Relaxed structures: Fd-3m MgAl2O4(110) on Fd-3m Co3O4(110)

1 cell of MgAl2O4(110) on 1 of Co3O4(110), with [1-10] along [1-10]; the film is strained by −0.5% and −0.5% in the plane and +0.3% along its normal. The learned potential PET-MAD placed the film on the substrate, for up to three pairs of terminations. DFT then relaxed up to 6 Å on each side of the interface, with the rest of the substrate held and the rest of the film rigid, and the same atoms of each slab alone.

The strained slab of Fd-3m MgAl2O4(110) alone (28 Al, 14 Mg and 56 O atoms), relaxed in r2SCAN+rVV10:
98
Lattice="5.6737 0 0 0 8.0238 0 0 0 33.6" pbc="T T F"
O 0.837 0.514 6.805
O 0.081 5.195 7.022
Al 0.159 6.992 7.149
Mg 0.094 1.938 8.004
Mg 2.613 0.109 8.067
O 4.311 6.964 8.105
O 4.225 3.111 8.233
O 1.523 3.145 8.336
Al 4.395 4.891 8.3
Al 1.308 4.879 8.438
O 1.353 6.737 8.487
O 2.9 4.91 9.374
Al 2.892 2.943 9.524
O 5.604 5.145 9.643
O 0.012 0.87 9.774
O 2.838 1.073 9.755
Al 0.01 7.028 9.784
Mg 2.84 5.986 11.038
Al 1.427 1.023 11.072
Al 4.251 1.009 11.06
O 1.599 2.901 11.083
O 4.09 2.881 11.065
Mg 5.671 3.933 11.145
O 1.278 7.123 11.14
O 4.391 7.13 11.095
O 0 0.893 12.355
O 2.837 1.111 12.353
Al 2.837 3.008 12.509
Al 0 7.02 12.509
O 2.837 4.905 12.664
O 0.001 5.123 12.665
Mg 2.835 0.007 13.939
Mg 0.001 1.998 13.939
O 1.571 3.113 13.939
O 4.104 3.115 13.939
Al 1.419 5.014 13.939
Al 4.255 5.014 13.939
O 1.266 6.914 13.939
O 4.406 6.914 13.94
O 2.837 4.905 15.215
O 0.001 5.123 15.213
Al 2.837 3.008 15.369
Al 0 7.02 15.369
O 0 0.893 15.524
O 2.838 1.111 15.525
Al 1.418 1.002 16.799
Al 4.256 1.002 16.799
O 1.569 2.902 16.8
O 4.103 2.902 16.799
Mg 5.672 4.019 16.799
Mg 2.838 6.009 16.799
O 1.268 7.127 16.799
O 4.407 7.125 16.799
O 0 0.893 18.075
O 2.837 1.111 18.073
Al 2.837 3.008 18.229
Al 0 7.02 18.229
O 2.837 4.905 18.383
O 0.001 5.123 18.385
Mg 2.835 0.007 19.659
Mg 0.001 1.998 19.659
O 1.571 3.113 19.659
O 4.104 3.115 19.659
Al 1.419 5.014 19.659
Al 4.255 5.014 19.659
O 1.266 6.914 19.66
O 4.406 6.914 19.66
O 2.837 4.905 20.935
O 0.001 5.123 20.933
Al 2.837 3.008 21.089
Al 0 7.02 21.089
O 0 0.893 21.244
O 2.838 1.111 21.245
O 1.284 7.124 22.45
Al 1.429 1.029 22.52
Al 4.249 1.009 22.534
O 1.595 2.907 22.508
O 4.091 2.88 22.532
Mg 5.669 3.936 22.454
O 4.394 7.13 22.5
Mg 2.846 5.985 22.556
O 0.011 0.874 23.818
O 2.84 1.077 23.84
Al 0.019 7.033 23.8
O 5.597 5.154 23.949
Al 2.89 2.947 24.068
O 2.896 4.913 24.218
Al 1.307 4.887 25.148
O 1.347 6.739 25.11
O 1.518 3.149 25.249
Al 4.391 4.901 25.295
O 4.22 3.116 25.367
Mg 2.608 0.109 25.523
O 4.29 6.966 25.522
Mg 0.092 1.941 25.578
Al 0.148 7 26.444
O 0.081 5.195 26.569
O 0.837 0.521 26.783
